Relaxed structures from a DFT study of Ni (Fm-3m); in shear on (111) along [11-2]

They can include metastable forms, forms that only their symmetry keeps from distorting, and reference structures, such as a clean host or a free molecule. Many lattices were held, and may come from another functional.

The crystal (Ni, net moment 0.6 μB), relaxed in PBEsol with its shear strain held at 1.4% and its other strains free:
{"group": "C2/m", "cell": {"a": 4.225, "b": 2.455, "c": 2.465, "beta": 125.55}, "sites": [["Ni", "2a", 0, 0, 0]]}

The crystal (Ni, net moment 0.6 μB), relaxed in PBEsol with its shear strain held at 3.5% and its other strains free:
{"group": "C2/m", "cell": {"a": 4.2, "b": 2.463, "c": 2.488, "beta": 126.04}, "sites": [["Ni", "2a", 0, 0, 0]]}

The crystal (Ni, net moment 0.6 μB), relaxed in PBEsol with its shear strain held at 7% and its other strains free:
{"group": "C2/m", "cell": {"a": 4.166, "b": 2.475, "c": 2.528, "beta": 126.96}, "sites": [["Ni", "2a", 0, 0, 0]]}

The crystal (Ni, net moment 0.6 μB), relaxed in PBEsol with its shear strain held at 10.5% and its other strains free:
{"group": "C2/m", "cell": {"a": 4.141, "b": 2.485, "c": 2.572, "beta": 127.97}, "sites": [["Ni", "2a", 0, 0, 0]]}

The crystal (Ni, net moment 0.6 μB), relaxed in PBEsol with its shear strain held at 17.5% and its other strains free:
{"group": "C2/m", "cell": {"a": 4.115, "b": 2.495, "c": 2.666, "beta": 130.09}, "sites": [["Ni", "2a", 0, 0, 0]]}

The crystal (Ni, net moment 0.6 μB), relaxed in PBEsol with its shear strain held at 12.25% and its other strains free:
{"group": "C2/m", "cell": {"a": 4.132, "b": 2.489, "c": 2.594, "beta": 128.49}, "sites": [["Ni", "2a", 0, 0, 0]]}

The crystal (Ni, net moment 0.6 μB), relaxed in PBEsol with its shear strain held at 15.75% and its other strains free:
{"group": "C2/m", "cell": {"a": 4.119, "b": 2.493, "c": 2.641, "beta": 129.55}, "sites": [["Ni", "2a", 0, 0, 0]]}

The crystal (Ni, net moment 0.6 μB), relaxed in PBEsol with its shear strain held at 14% and its other strains free:
{"group": "C2/m", "cell": {"a": 4.125, "b": 2.491, "c": 2.618, "beta": 129.02}, "sites": [["Ni", "2a", 0, 0, 0]]}

The crystal (Ni, net moment 0.7 μB), relaxed in r2SCAN with its shear strain held at 1.4% and its other strains free:
{"group": "C2/m", "cell": {"a": 4.238, "b": 2.463, "c": 2.473, "beta": 125.55}, "sites": [["Ni", "2a", 0, 0, 0]]}

The crystal (Ni, net moment 0.7 μB), relaxed in r2SCAN with its shear strain held at 3.5% and its other strains free:
{"group": "C2/m", "cell": {"a": 4.213, "b": 2.47, "c": 2.496, "beta": 126.03}, "sites": [["Ni", "2a", 0, 0, 0]]}

The crystal (Ni, net moment 0.7 μB), relaxed in r2SCAN with its shear strain held at 7% and its other strains free:
{"group": "C2/m", "cell": {"a": 4.18, "b": 2.481, "c": 2.537, "beta": 126.94}, "sites": [["Ni", "2a", 0, 0, 0]]}

The crystal (Ni, net moment 0.7 μB), relaxed in r2SCAN with its shear strain held at 10.5% and its other strains free:
{"group": "C2/m", "cell": {"a": 4.157, "b": 2.488, "c": 2.582, "beta": 127.94}, "sites": [["Ni", "2a", 0, 0, 0]]}

The crystal (Ni, net moment 0.7 μB), relaxed in r2SCAN with its shear strain held at 17.5% and its other strains free:
{"group": "C2/m", "cell": {"a": 4.139, "b": 2.488, "c": 2.681, "beta": 130.06}, "sites": [["Ni", "2a", 0, 0, 0]]}

The crystal (Ni, net moment 0.7 μB), relaxed in r2SCAN with its shear strain held at 12.25% and its other strains free:
{"group": "C2/m", "cell": {"a": 4.15, "b": 2.489, "c": 2.606, "beta": 128.46}, "sites": [["Ni", "2a", 0, 0, 0]]}

The crystal (Ni, net moment 0.7 μB), relaxed in r2SCAN with its shear strain held at 15.75% and its other strains free:
{"group": "C2/m", "cell": {"a": 4.141, "b": 2.489, "c": 2.655, "beta": 129.53}, "sites": [["Ni", "2a", 0, 0, 0]]}

The crystal (Ni, net moment 0.7 μB), relaxed in r2SCAN with its shear strain held at 14% and its other strains free:
{"group": "C2/m", "cell": {"a": 4.145, "b": 2.489, "c": 2.63, "beta": 128.99}, "sites": [["Ni", "2a", 0, 0, 0]]}

The crystal (Ni, net moment 0.7 μB), relaxed in RPBE with its shear strain held at 1.4% and its other strains free:
{"group": "C2/m", "cell": {"a": 4.333, "b": 2.518, "c": 2.528, "beta": 125.55}, "sites": [["Ni", "2a", 0, 0, 0]]}

The crystal (Ni, net moment 0.7 μB), relaxed in RPBE with its shear strain held at 3.5% and its other strains free:
{"group": "C2/m", "cell": {"a": 4.307, "b": 2.526, "c": 2.551, "beta": 126.03}, "sites": [["Ni", "2a", 0, 0, 0]]}

The crystal (Ni, net moment 0.7 μB), relaxed in RPBE with its shear strain held at 7% and its other strains free:
{"group": "C2/m", "cell": {"a": 4.272, "b": 2.538, "c": 2.593, "beta": 126.95}, "sites": [["Ni", "2a", 0, 0, 0]]}

The crystal (Ni, net moment 0.6 μB), relaxed in RPBE with its shear strain held at 10.5% and its other strains free:
{"group": "C2/m", "cell": {"a": 4.248, "b": 2.546, "c": 2.638, "beta": 127.96}, "sites": [["Ni", "2a", 0, 0, 0]]}

The crystal (Ni, net moment 0.6 μB), relaxed in RPBE with its shear strain held at 17.5% and its other strains free:
{"group": "C2/m", "cell": {"a": 4.224, "b": 2.554, "c": 2.736, "beta": 130.09}, "sites": [["Ni", "2a", 0, 0, 0]]}

The crystal (Ni, net moment 0.6 μB), relaxed in RPBE with its shear strain held at 12.25% and its other strains free:
{"group": "C2/m", "cell": {"a": 4.239, "b": 2.549, "c": 2.662, "beta": 128.48}, "sites": [["Ni", "2a", 0, 0, 0]]}

The crystal (Ni, net moment 0.6 μB), relaxed in RPBE with its shear strain held at 15.75% and its other strains free:
{"group": "C2/m", "cell": {"a": 4.228, "b": 2.553, "c": 2.711, "beta": 129.55}, "sites": [["Ni", "2a", 0, 0, 0]]}

The crystal (Ni, net moment 0.6 μB), relaxed in RPBE with its shear strain held at 14% and its other strains free:
{"group": "C2/m", "cell": {"a": 4.233, "b": 2.552, "c": 2.686, "beta": 129.01}, "sites": [["Ni", "2a", 0, 0, 0]]}
